Relaxed point defects in Pt2O3Cl2 (I41)

Each is one defect in a periodic cell, named by the atoms that it adds and removes. Nearby atoms may have rearranged, and its site needn't be the most stable one. Unless it was free, the lattice is the bulk crystal's, which may come from another functional.

N in place of one O atom (Cl32NO47Pt32, atomic moments summing to 0.8 μB), loosely relaxed in r2SCAN:
112
Lattice="-7.1825 -7.1825 -4.5516 7.1825 -7.1825 4.5516 -14.3651 0 9.1032" pbc="T T T"
Pt -5.811 -7.864 -3.567
Cl -5.704 -7.802 -1.226
Cl -8.676 -6.551 -1.232
Pt -10.847 -7.365 -1.073
Pt -3.525 -6.998 -1.073
Pt -2.185 -4.208 -1.051
Cl -2.71 -9.117 -1.026
O -1.676 -6.184 -0.926
O -4.048 -4.988 -0.805
O 0.556 -13.128 0.829
O -0.568 -1.233 0.83
Cl -2.041 -11.518 0.915
O -10.961 -7.504 0.947
O -3.41 -6.852 0.946
Pt -1.384 -13.681 0.981
O -2.225 -4.536 0.998
Pt -12.953 -7.928 1.099
Pt 1.411 -7.931 1.09
Pt -1.416 -6.429 1.093
Pt -7.366 -10.705 1.205
Cl -5.245 -9.9 1.236
Pt -10.151 -9.359 1.225
O -0.59 -8.323 1.24
O -13.778 -6.035 1.248
O 0.584 -6.036 1.24
Pt -4.216 -4.998 1.223
Cl -9.148 -4.481 1.234
Pt -7.031 -3.666 1.223
O -8.175 -8.855 1.361
O -6.191 -5.521 1.351
O -5.004 -3.138 1.475
O -13.129 -7.743 3.111
O 1.233 -7.745 3.101
O -15.601 -6.617 3.109
O -1.241 -6.617 3.104
O -7.511 -10.598 3.227
Cl -2.849 -9.212 3.194
Cl -11.517 -5.161 3.207
Cl 2.845 -5.161 3.196
N -6.768 -3.835 3.172
O -9.835 -9.406 3.28
O 4.537 -9.397 3.274
Pt -15.047 -8.556 3.264
Pt -0.683 -8.561 3.254
Pt -13.685 -5.805 3.265
Pt 0.677 -5.807 3.257
O -4.526 -4.967 3.278
Cl 0.196 -10.731 3.365
Pt -7.932 -8.607 3.379
Pt -6.431 -5.771 3.378
Cl -0.188 -3.626 3.412
Cl -4.494 -12.431 3.521
Pt -9.367 -11.395 3.501
O -6.035 -7.83 3.535
O -8.319 -6.604 3.52
Pt -5.023 -2.967 3.515
O -5.519 -0.991 3.632
O -3.114 -2.175 3.751
O -7.757 -8.423 5.394
O -6.607 -5.963 5.386
Cl -9.143 -4.311 5.423
Cl -5.173 -10.054 5.499
Pt -5.812 -7.887 5.544
Pt -8.55 -6.499 5.534
Pt -8.596 -13.612 5.648
O -9.404 -11.721 5.551
Cl -14.989 -8.666 5.603
Cl -0.641 -8.671 5.595
Cl -13.747 -5.698 5.605
Cl 0.615 -5.703 5.596
O -4.962 -2.637 5.557
Cl 3.617 -7.364 5.686
Cl -10.74 -7.346 5.682
Cl -17.993 -7.001 5.687
Cl -3.629 -7.026 5.691
Pt -11.395 -12.184 5.779
Pt -14.184 -10.845 5.759
Pt -14.546 -3.518 5.759
Cl -12.425 -2.712 5.808
O -7.77 -1.142 5.799
O -12.174 -10.323 6.024
O -16.557 -4.037 6.023
O -2.194 -4.038 6.025
O -11.721 -12.145 7.83
O -14.039 -10.957 7.777
O -14.694 -3.405 7.779
Cl -10.028 -2.033 7.75
Pt -13.615 -12.951 7.923
Cl -5.704 -7.792 7.892
Cl -8.668 -6.544 7.873
Pt -15.118 -1.411 7.921
Cl -7.361 -10.804 7.968
Pt -10.844 -7.359 8.027
Pt -3.521 -7.002 8.035
Cl -7 -3.556 7.967
Pt -12.183 -10.152 8.052
Cl -2.713 -9.125 8.08
Cl -11.649 -5.236 8.066
O -13.223 -0.587 8.072
O -12.693 -8.175 8.174
O -1.671 -6.191 8.181
O -10.323 -9.37 8.297
O -4.045 -4.995 8.301
O -10.962 -7.504 10.045
Cl -12.345 -2.847 10.029
O -12.144 -9.823 10.1
O -3.406 -6.856 10.054
Pt -10.154 -9.358 10.326
Cl -9.121 -4.474 10.356
O -8.176 -8.851 10.455
O -6.187 -5.51 10.457
O -8.329 -6.593 12.62
